Relaxed structures: Fm-3m KCl(100) on P-3m1 Ge2Sb2Te5(0001)

5 cells of KCl(100) on 6 of Ge2Sb2Te5(0001), with [011] along [11-20]; the film is strained by −0.1% and −3.8% in the plane and +0.6% along its normal. The learned potential PET-MAD placed the film on the substrate, for up to three pairs of terminations. DFT then relaxed up to 6 Å on each side of the interface, with the rest of the substrate held and the rest of the film rigid, and the same atoms of each slab alone.

The interface (30 Cl, 24 Ge, 30 K, 24 Sb and 60 Te atoms), relaxed in r2SCAN+rVV10:
168
Lattice="4.2433 0 0 0 22.0486 0 0 0 64" pbc="T T F"
Te 2.125 1.227 6.648
Te 0.003 4.902 6.648
Te 2.125 8.577 6.648
Te 0.003 12.251 6.648
Te 2.125 15.926 6.648
Te 0.003 19.601 6.648
Sb 0.006 0.004 8.354
Sb 2.127 3.679 8.354
Sb 0.006 7.353 8.354
Sb 2.127 11.028 8.354
Sb 0.006 14.703 8.354
Sb 2.127 18.378 8.354
Te 0.002 2.452 10.37
Te 2.124 6.127 10.37
Te 0.002 9.802 10.37
Te 2.124 13.476 10.37
Te 0.002 17.151 10.37
Te 2.124 20.826 10.37
Ge 2.122 1.225 12.029
Ge 0 4.9 12.029
Ge 2.122 8.575 12.029
Ge 0 12.249 12.029
Ge 2.122 15.924 12.029
Ge 0 19.599 12.029
Te 0 0 13.748
Te 2.122 3.675 13.748
Te 0 7.35 13.748
Te 2.122 11.024 13.748
Te 0 14.699 13.748
Te 2.122 18.374 13.748
Ge 0 2.45 15.467
Ge 2.122 6.125 15.467
Ge 0 9.799 15.467
Ge 2.122 13.474 15.467
Ge 0 17.149 15.467
Ge 2.122 20.824 15.467
Te 2.122 1.225 17.126
Te 0 4.9 17.126
Te 2.122 8.575 17.126
Te 0 12.249 17.126
Te 2.122 15.924 17.126
Te 0 19.599 17.126
Sb 0 0 19.155
Sb 2.122 3.675 19.155
Sb 0 7.35 19.155
Sb 2.122 11.024 19.155
Sb 0 14.699 19.155
Sb 2.122 18.374 19.155
Te 0 2.45 20.858
Te 2.122 6.125 20.858
Te 0 9.799 20.858
Te 2.122 13.474 20.858
Te 0 17.149 20.858
Te 2.122 20.824 20.858
Te 2.122 1.225 23.968
Te 0 4.9 23.968
Te 2.122 8.575 23.968
Te 0 12.249 23.968
Te 2.122 15.924 23.968
Te 0 19.599 23.968
Sb 0 0 25.671
Sb 2.122 3.675 25.671
Sb 0 7.35 25.671
Sb 2.122 11.024 25.671
Sb 0 14.699 25.671
Sb 2.122 18.374 25.671
Te 0 2.45 27.7
Te 2.122 6.125 27.7
Te 0 9.799 27.7
Te 2.122 13.474 27.7
Te 0 17.149 27.7
Te 2.122 20.824 27.7
Ge 2.122 1.225 29.36
Ge 0 4.9 29.36
Ge 2.122 8.575 29.36
Ge 0 12.249 29.36
Ge 2.122 15.924 29.36
Ge 0 19.599 29.36
Te 0 0 31.078
Te 2.122 3.675 31.078
Te 0 7.35 31.078
Te 2.122 11.024 31.078
Te 0 14.699 31.078
Te 2.122 18.374 31.078
Ge 0 2.45 32.797
Ge 2.122 6.125 32.797
Ge 0 9.799 32.797
Ge 2.122 13.474 32.797
Ge 0 17.149 32.797
Ge 2.122 20.824 32.797
Te 2.12 1.214 34.501
Te 4.242 4.894 34.481
Te 2.119 8.561 34.456
Te 0.001 12.239 34.456
Te 2.119 15.91 34.465
Te 0 19.59 34.484
Sb 2.115 3.697 36.495
Sb 0.002 7.368 36.465
Sb 2.117 11.038 36.486
Sb 0 14.696 36.458
Sb 2.118 18.381 36.504
Sb 0.001 22.044 36.489
Te 4.24 2.443 38.185
Te 2.119 6.144 38.194
Te 0.001 9.807 38.192
Te 2.116 13.452 38.18
Te 4.243 17.125 38.189
Te 2.121 20.787 38.215
K 0.085 7.186 41.647
Cl 2.204 9.4 41.617
Cl 2.205 18.229 41.627
K 0.083 20.436 41.636
Cl 2.207 0.599 41.651
Cl 2.209 4.973 41.725
K 0.087 11.617 41.682
K 0.088 2.788 41.79
Cl 2.212 13.829 41.774
K 0.088 16.027 41.75
K 2.213 0.577 44.805
Cl 0.091 2.785 44.845
K 2.212 5 44.831
Cl 0.09 7.202 44.779
K 2.212 9.401 44.786
Cl 0.09 11.602 44.794
K 2.212 13.812 44.85
Cl 0.09 16.028 44.825
K 2.211 18.233 44.794
Cl 0.091 20.43 44.773
Cl 2.216 0.582 47.94
K 0.095 2.787 47.94
Cl 2.216 4.992 47.94
K 0.095 7.197 47.94
Cl 2.216 9.401 47.94
K 0.095 11.606 47.94
Cl 2.216 13.811 47.94
K 0.095 16.016 47.94
Cl 2.216 18.221 47.94
K 0.095 20.426 47.94
K 2.216 0.582 51.079
Cl 0.095 2.787 51.079
K 2.216 4.992 51.079
Cl 0.095 7.197 51.079
K 2.216 9.401 51.079
Cl 0.095 11.606 51.079
K 2.216 13.811 51.079
Cl 0.095 16.016 51.079
K 2.216 18.221 51.079
Cl 0.095 20.426 51.079
Cl 2.221 0.586 54.215
K 0.101 2.792 54.215
Cl 2.221 4.996 54.215
K 0.101 7.201 54.215
Cl 2.221 9.406 54.215
K 0.101 11.611 54.215
Cl 2.221 13.815 54.215
K 0.101 16.021 54.215
Cl 2.221 18.225 54.215
K 0.101 20.43 54.215
K 2.217 0.583 57.324
Cl 0.094 2.788 57.348
K 2.217 4.993 57.324
Cl 0.094 7.198 57.348
K 2.217 9.403 57.324
Cl 0.094 11.608 57.348
K 2.217 13.812 57.324
Cl 0.094 16.017 57.348
K 2.217 18.222 57.324
Cl 0.094 20.427 57.348

The strained slab of Fm-3m KCl(100) alone (30 Cl and 30 K atoms), relaxed in r2SCAN+rVV10:
60
Lattice="4.2433 0 0 0 22.0486 0 0 0 28.8" pbc="T T F"
Cl 2.216 0.584 6.566
K 0.106 2.782 6.587
Cl 2.224 4.987 6.564
K 0.101 7.195 6.589
Cl 2.224 9.403 6.571
K 0.101 11.61 6.588
Cl 2.215 13.812 6.562
K 0.094 16.017 6.587
Cl 2.216 18.221 6.561
K 0.095 20.424 6.581
K 2.232 0.585 9.693
Cl 0.107 2.787 9.696
K 2.226 4.991 9.693
Cl 0.102 7.195 9.7
K 2.229 9.403 9.698
Cl 0.105 11.607 9.7
K 2.226 13.811 9.693
Cl 0.097 16.016 9.699
K 2.222 18.22 9.695
Cl 0.1 20.423 9.694
Cl 2.221 0.578 12.831
K 0.1 2.783 12.831
Cl 2.221 4.988 12.831
K 0.1 7.193 12.831
Cl 2.221 9.398 12.831
K 0.1 11.602 12.831
Cl 2.221 13.807 12.831
K 0.1 16.012 12.831
Cl 2.221 18.217 12.831
K 0.1 20.422 12.831
K 2.221 0.578 15.97
Cl 0.1 2.783 15.97
K 2.221 4.988 15.97
Cl 0.1 7.193 15.97
K 2.221 9.398 15.97
Cl 0.1 11.602 15.97
K 2.221 13.807 15.97
Cl 0.1 16.012 15.97
K 2.221 18.217 15.97
Cl 0.1 20.422 15.97
Cl 2.225 0.583 19.106
K 0.106 2.788 19.106
Cl 2.225 4.992 19.106
K 0.106 7.198 19.106
Cl 2.225 9.402 19.106
K 0.106 11.607 19.106
Cl 2.225 13.812 19.106
K 0.106 16.017 19.106
Cl 2.225 18.221 19.106
K 0.106 20.427 19.106
K 2.222 0.579 22.215
Cl 0.099 2.784 22.239
K 2.222 4.989 22.215
Cl 0.099 7.194 22.239
K 2.222 9.399 22.215
Cl 0.099 11.604 22.239
K 2.222 13.809 22.215
Cl 0.099 16.014 22.239
K 2.222 18.218 22.215
Cl 0.099 20.423 22.239
